SrCuTiH6 (F-43m)

The formula and the starting structure were drawn at random, so another structure may well be more stable.

How was it computed?
Structure relaxed by PBEsol in the program GPAW. Relaxed separately: the machine-learned potential PET-OMat-S.

Computing times, on virtual CPUs of a shared Intel Xeon server
Method | k-points | One run
PBEsol (GPAW) | 8×8×8 | 94 s on 2 CPUs
r2SCAN (VASP) | 8×8×8 | not given
PET-OMat-S | n/a | under 1 s on 1 CPU
One run is the wall time to compute the 9-atom cell from scratch, at fixed geometry with those k-points, plus any analysis of its bands, orbitals and charges, which differs between methods.

The density of states is a broadened average over interpolated bands, and can be 20% or more from the value at the Fermi level itself. Bulk SrCuTiH6 was computed with parallel spins. At its relaxed geometry under PBEsol, the lower of two antiparallel starts ends within 15 meV per magnetic atom, so the true order is left open.

Where are the atoms?
Cubic, F-43m (No. 216), with a = 7.405 Å
H 24g (0.007, 1/4, 1/4)
Ti 4d (1/4, 1/4, 3/4)
Cu 4c (1/4, 1/4, 1/4)
Sr 4b (0, 0, 1/2)

What does the calculation predict?
Formation energy (eV/atom): PBEsol gives −0.043, PET-OMat-S gives −0.064
Spin moment per atom (μB): PBEsol gives 0.12
Volume per atom (Å³): PBEsol gives 11.28, PET-OMat-S gives 11.74
Bulk modulus (GPa): PET-OMat-S gives 55
Density of states at E_F (states/eV per atom): PBEsol gives 0.82

It has no band gap in PBEsol, and the states at the Fermi level are mainly Ti d.

What is known of its stability?
At 0 K, PET-OMat-S finds no imaginary vibration in a supercell of 72 atoms.